Relaxed point defects in Nb5N6 (P63/mcm)

Each is one defect in a periodic cell, named by the atoms that it adds and removes. Nearby atoms may have rearranged, and its site needn't be the most stable one. Unless it was free, the lattice is the bulk crystal's, which may come from another functional.

One interstitial H atom (HN36Nb30), relaxed in r2SCAN with the lattice free:
67
Lattice="-7.8224 -4.5162 0 7.8339 -4.5363 -0.0182 -0.012 0.0208 10.3846" pbc="T T T"
Nb 0.011 -3.035 0.031
Nb 2.625 -1.525 0.031
N 0.881 -7.484 1.243
N 3.496 -6.052 1.238
N 6.044 -4.504 1.243
N -1.739 -6.018 1.313
N -4.404 -4.502 1.261
N 0.802 -4.509 1.268
N -1.719 -2.952 1.261
N 3.506 -2.947 1.268
N 0.888 -1.534 1.27
Nb -0.847 -7.562 2.59
Nb -3.463 -5.96 2.606
Nb 1.751 -5.962 2.576
Nb -6.146 -4.496 2.597
Nb -0.927 -4.495 2.606
Nb 4.29 -4.496 2.576
Nb -3.465 -3.028 2.592
Nb 1.753 -3.034 2.606
Nb -0.854 -1.44 2.597
N 0.899 -7.464 3.904
N -1.729 -6.035 3.924
N 3.494 -6.049 3.904
N -4.398 -4.497 3.926
N 0.796 -4.518 3.93
N 6.017 -4.509 3.904
N -1.726 -2.955 3.926
N 3.517 -2.947 3.93
N 0.886 -1.531 3.943
Nb 2.605 -7.516 5.163
Nb -5.182 -6.03 5.181
Nb 5.209 -6.012 5.163
Nb -0.006 -3.042 5.181
Nb -2.54 -7.461 5.271
Nb -0.088 -6.046 5.271
H -0.199 -8.685 5.547
N -0.609 -7.974 6.153
N 1.726 -6.071 6.436
N 4.398 -4.529 6.436
N -3.528 -6.007 6.473
N -6.003 -4.517 6.475
N -0.854 -4.463 6.473
N 1.714 -2.966 6.457
N -3.514 -2.943 6.46
N -0.907 -1.574 6.475
Nb 0.879 -7.598 7.742
Nb -1.814 -5.888 7.735
Nb 6.143 -4.559 7.742
Nb 3.452 -5.975 7.769
Nb -4.312 -4.484 7.81
Nb 0.922 -4.511 7.785
Nb 3.448 -3.052 7.785
Nb -1.781 -3.023 7.81
Nb 0.847 -1.464 7.802
N -0.888 -7.491 8.937
N -3.514 -6.052 9.126
N 1.702 -6.071 9.093
N -6.049 -4.497 9.14
N -0.822 -4.498 9.126
N 4.41 -4.508 9.093
N 1.713 -2.964 9.122
N -3.521 -2.932 9.141
N -0.901 -1.525 9.14
Nb -2.509 -7.437 10.34
Nb -0.124 -6.061 10.34
Nb 2.573 -7.494 10.36
Nb 5.206 -5.974 10.36

One interstitial B atom (BN36Nb30), relaxed in r2SCAN with the lattice free:
67
Lattice="-7.8029 -4.505 0 7.8029 -4.505 0 0 0 10.4846" pbc="T T T"
B -2.592 -4.517 0.881
N -1.855 -5.793 1.099
N -4.067 -4.517 1.099
N -1.855 -3.24 1.099
N 0.877 -7.518 1.333
N 3.508 -6.073 1.299
N 0.812 -4.517 1.299
N 6.075 -4.517 1.333
N 3.508 -2.96 1.299
N 0.877 -1.515 1.333
Nb -0.826 -7.577 2.63
Nb 1.762 -5.985 2.635
Nb -6.126 -4.517 2.63
Nb 4.305 -4.517 2.635
Nb 1.762 -3.049 2.635
Nb -0.826 -1.456 2.63
Nb -3.454 -6.009 2.689
Nb -0.869 -4.517 2.689
Nb -3.454 -3.024 2.689
N -1.701 -6.061 3.946
N -4.376 -4.517 3.946
N -1.701 -2.972 3.946
N 0.887 -7.5 3.98
N 3.491 -6.044 3.977
N 0.846 -4.517 3.977
N 6.055 -4.517 3.98
N 3.491 -2.989 3.977
N 0.887 -1.533 3.98
Nb 0.004 -6.036 5.252
Nb -5.206 -3.028 5.252
Nb 0.004 -2.998 5.252
Nb 5.228 -3.019 5.252
Nb -2.575 -1.509 5.252
Nb 2.597 -1.5 5.252
N -0.878 -7.486 6.538
N 1.723 -6.052 6.508
N -3.475 -6.045 6.505
N -6.021 -4.517 6.538
N -0.827 -4.517 6.505
N 4.382 -4.517 6.508
N -3.475 -2.988 6.505
N 1.723 -2.981 6.508
N -0.878 -1.547 6.538
Nb 3.456 -5.982 7.813
Nb 0.917 -4.517 7.813
Nb 3.456 -3.051 7.813
Nb 0.852 -7.56 7.857
Nb -1.751 -5.974 7.86
Nb -4.275 -4.517 7.86
Nb 6.124 -4.517 7.857
Nb -1.751 -3.059 7.86
Nb 0.852 -1.473 7.858
N 1.736 -6.03 9.148
N 4.357 -4.517 9.148
N 1.736 -3.003 9.148
N -0.883 -7.478 9.215
N -3.506 -6.1 9.168
N -6.012 -4.517 9.215
N -0.765 -4.517 9.168
N -3.506 -2.934 9.168
N -0.883 -1.556 9.215
Nb 2.521 -7.461 10.469
Nb 0.104 -6.066 10.469
Nb 5.204 -5.912 10.469
Nb 5.204 -3.121 10.469
Nb 0.104 -2.968 10.469
Nb 2.521 -1.572 10.469

One interstitial He atom (HeN36Nb30), relaxed in r2SCAN with the lattice free:
67
Lattice="-7.8211 -4.5155 0 7.8211 -4.5155 0 0 0 10.4158" pbc="T T T"
Nb 0 -5.992 0.027
Nb -5.189 -2.996 0.027
Nb 0 -3.039 0.027
Nb 5.189 -2.996 0.027
Nb -2.632 -1.52 0.027
Nb 2.632 -1.52 0.027
He 0 0 0.027
N 0.907 -7.46 1.31
N -1.716 -6.059 1.297
N 3.491 -6.046 1.315
N -4.389 -4.516 1.297
N 0.84 -4.516 1.315
N 6.007 -4.516 1.31
N -1.716 -2.972 1.297
N 3.491 -2.985 1.315
N 0.907 -1.571 1.31
Nb -0.846 -7.567 2.636
Nb -3.452 -5.978 2.635
Nb 1.763 -5.978 2.638
Nb -6.13 -4.516 2.636
Nb -0.918 -4.516 2.635
Nb 4.295 -4.516 2.638
Nb -3.452 -3.053 2.635
Nb 1.763 -3.054 2.638
Nb -0.846 -1.465 2.636
N 0.889 -7.492 3.966
N -1.717 -6.057 3.965
N 3.497 -6.057 3.97
N -4.387 -4.516 3.965
N 0.827 -4.516 3.97
N 6.043 -4.516 3.966
N -1.717 -2.974 3.965
N 3.497 -2.974 3.97
N 0.889 -1.54 3.966
Nb 0 -6.021 5.235
Nb -5.214 -3.01 5.235
Nb 0 -3.01 5.235
Nb 5.214 -3.01 5.235
Nb -2.607 -1.505 5.235
Nb 2.607 -1.505 5.235
N -0.889 -7.491 6.504
N -3.497 -6.057 6.5
N 1.717 -6.057 6.505
N -6.043 -4.516 6.504
N -0.827 -4.516 6.5
N 4.387 -4.516 6.505
N -3.497 -2.974 6.5
N 1.717 -2.974 6.505
N -0.889 -1.54 6.504
Nb 0.846 -7.566 7.834
Nb -1.763 -5.978 7.832
Nb 3.451 -5.978 7.835
Nb -4.295 -4.516 7.832
Nb 0.918 -4.516 7.835
Nb 6.13 -4.516 7.834
Nb -1.763 -3.053 7.832
Nb 3.451 -3.053 7.835
Nb 0.846 -1.465 7.834
N -0.907 -7.46 9.16
N 1.716 -6.059 9.173
N -3.49 -6.046 9.155
N -6.007 -4.516 9.16
N -0.84 -4.516 9.155
N 4.389 -4.516 9.173
N -3.49 -2.985 9.155
N 1.716 -2.972 9.173
N -0.907 -1.571 9.16

One interstitial F atom (FN36Nb30), relaxed in r2SCAN with the lattice free:
67
Lattice="-0.0206 -9.0306 -0.0424 7.8311 -4.4975 -0.0424 -0.0286 0.0495 10.473" pbc="T T T"
Nb 0.011 -3.034 0.004
Nb 2.624 -1.525 0.004
N 6.127 -10.61 1.124
N 3.443 -9.051 1.23
N 0.933 -7.535 1.225
N 6.12 -7.505 1.23
N 3.519 -6.093 1.237
N 6.062 -4.574 1.225
N 0.852 -4.544 1.228
N 3.512 -3.008 1.228
N 0.911 -1.575 1.275
Nb 7.028 -12.17 2.419
Nb 4.388 -10.531 2.503
Nb 6.929 -9.064 2.503
Nb 1.707 -9.064 2.565
Nb 4.386 -7.594 2.583
Nb 1.782 -6.003 2.568
Nb 6.999 -6.008 2.565
Nb 4.311 -4.543 2.568
Nb 1.78 -3.08 2.607
N 6.234 -10.795 3.614
N 3.4 -9.036 3.908
N 0.906 -7.468 3.916
N 6.128 -7.461 3.908
N 3.505 -6.067 3.915
N 0.817 -4.521 3.887
N 6.017 -4.517 3.916
N 3.509 -2.966 3.887
N 0.905 -1.565 3.927
Nb 5.134 -11.752 5.168
Nb 7.613 -10.32 5.168
F 5.556 -9.62 5.241
Nb 2.522 -7.47 5.196
Nb 5.211 -5.917 5.196
Nb -0.004 -3.01 5.218
Nb 2.611 -1.5 5.218
N 1.643 -6.044 6.449
N 4.416 -4.444 6.449
N 6.855 -11.87 6.48
N 1.762 -8.995 6.472
N 4.293 -7.432 6.471
N 6.911 -6.021 6.472
N 1.697 -2.936 6.526
N 4.178 -10.642 6.646
N 7.13 -8.938 6.646
Nb 3.485 -8.993 7.828
Nb 0.807 -7.537 7.808
Nb 6.049 -7.513 7.828
Nb 3.44 -5.955 7.812
Nb 6.126 -4.466 7.808
Nb 6.03 -10.442 7.865
Nb 0.935 -4.479 7.912
Nb 3.415 -3.048 7.912
Nb 0.824 -1.424 7.859
N 6.92 -11.983 9.137
N 4.31 -7.462 9.144
N 4.282 -10.538 9.193
N 1.752 -8.994 9.156
N 6.988 -8.975 9.193
N 1.72 -6.045 9.151
N 6.916 -6.013 9.156
N 4.378 -4.51 9.151
N 1.699 -2.939 9.217
Nb 2.591 -7.496 10.419
Nb -0.007 -6.02 10.429
Nb 5.199 -5.99 10.419
Nb 5.22 -3.003 10.429

One interstitial Fe atom (FeN36Nb30, net moment 4.2 μB), relaxed in r2SCAN with the lattice free:
67
Lattice="-7.8112 -4.5098 0 7.8112 -4.5098 0 0 0 10.4788" pbc="T T T"
Nb 0.002 -6.001 0.014
Nb -5.195 -3.001 0.014
Nb 0.002 -3.019 0.014
Nb 5.199 -3.001 0.014
Nb -2.612 -1.51 0.014
Nb 2.617 -1.51 0.014
N 0.888 -7.485 1.288
N -1.714 -6.048 1.291
N 3.486 -6.035 1.279
N -4.378 -4.51 1.291
N 0.846 -4.51 1.279
N 6.041 -4.51 1.288
N -1.714 -2.972 1.291
N 3.486 -2.986 1.279
N 0.888 -1.536 1.288
Nb -0.845 -7.553 2.604
Nb -3.447 -5.975 2.621
Nb 1.757 -5.981 2.601
Nb -6.115 -4.51 2.604
Nb -0.91 -4.51 2.621
Nb 4.304 -4.51 2.601
Nb -3.447 -3.045 2.621
Nb 1.757 -3.039 2.601
Nb -0.845 -1.467 2.604
N 3.474 -6.014 3.907
N 0.87 -4.51 3.907
N 3.474 -3.007 3.907
N 0.884 -7.492 3.982
N -1.705 -6.063 3.973
N -4.395 -4.51 3.973
N 6.049 -4.51 3.982
N -1.705 -2.958 3.974
N 0.884 -1.528 3.982
Nb 0.002 -5.883 5.254
Nb 0.002 -3.138 5.254
Nb -5.092 -2.942 5.254
Nb 5.096 -2.942 5.254
Nb -2.715 -1.569 5.254
Nb 2.719 -1.569 5.254
Fe 0.002 0 5.254
N -0.88 -7.492 6.525
N 1.709 -6.063 6.534
N -6.045 -4.51 6.525
N 4.399 -4.51 6.534
N 1.709 -2.958 6.534
N -0.88 -1.528 6.525
N -3.47 -6.014 6.6
N -0.866 -4.51 6.6
N -3.47 -3.007 6.6
Nb 0.849 -7.553 7.903
Nb -1.753 -5.981 7.906
Nb 3.452 -5.975 7.886
Nb -4.3 -4.51 7.906
Nb 0.914 -4.51 7.886
Nb 6.119 -4.51 7.903
Nb -1.753 -3.039 7.906
Nb 3.452 -3.045 7.886
Nb 0.849 -1.467 7.903
N -0.884 -7.485 9.219
N -3.482 -6.035 9.228
N 1.718 -6.048 9.216
N -6.036 -4.51 9.219
N -0.842 -4.51 9.228
N 4.382 -4.51 9.216
N -3.482 -2.986 9.228
N 1.718 -2.972 9.216
N -0.884 -1.536 9.219

One interstitial C atom (CN36Nb30), relaxed in r2SCAN with the lattice free:
67
Lattice="7.8381 4.5079 -0.0021 -0.0151 9.0419 -0.0021 -0.0015 -0.0027 10.4532" pbc="T T T"
Nb 2.57 1.487 0.045
Nb 0.006 2.967 0.045
Nb 5.238 3.013 0.017
Nb -0.007 6.041 0.017
Nb 5.219 6.028 0.011
Nb 2.614 7.532 0.011
N 0.591 1.02 0.248
N 3.529 2.966 1.301
N 0.807 4.537 1.301
N 6.033 4.524 1.319
N 3.506 6.068 1.311
N 0.905 7.484 1.319
N 6.118 7.459 1.327
N 3.404 9.026 1.327
N 6.115 10.587 1.297
C 0.842 1.454 1.492
Nb 1.782 3.082 2.631
Nb 4.305 4.522 2.646
Nb 1.767 5.987 2.646
Nb 4.377 7.578 2.646
Nb 6.911 9.046 2.642
Nb 4.382 10.506 2.642
Nb 6.984 12.092 2.64
Nb 6.943 5.984 2.744
Nb 1.715 9.003 2.744
N 0.908 1.568 4.025
N 3.518 2.981 3.97
N 0.826 4.535 3.97
N 6.04 4.494 3.996
N 3.504 6.065 3.984
N 0.876 7.475 3.996
N 6.103 7.534 4.013
N 3.477 9.05 4.013
N 6.117 10.591 3.974
Nb 5.225 6.038 5.247
Nb 2.62 7.542 5.247
Nb 2.629 1.531 5.268
Nb 0.015 3.04 5.268
Nb 5.222 3.008 5.252
Nb -0.003 6.024 5.252
N 1.736 3.002 6.519
N 4.408 4.513 6.519
N 1.708 6.072 6.519
N 6.942 6.062 6.491
N 4.33 7.496 6.506
N 1.782 9.041 6.491
N 7.007 9.056 6.534
N 4.343 10.594 6.534
N 6.938 12.013 6.52
Nb 0.851 1.471 7.824
Nb 6.146 4.522 7.848
Nb 0.847 7.581 7.848
Nb 6.051 7.591 7.808
Nb 3.552 9.033 7.808
Nb 3.464 3.064 7.869
Nb 0.925 4.53 7.869
Nb 3.454 5.978 7.854
Nb 6.071 10.511 7.854
N 6.831 6.143 9.074
N 1.908 8.986 9.074
N 1.718 2.971 9.176
N 4.402 4.525 9.192
N 1.721 6.073 9.192
N 4.326 7.489 9.187
N 7.029 9.031 9.208
N 4.31 10.601 9.208
N 6.942 12.02 9.202
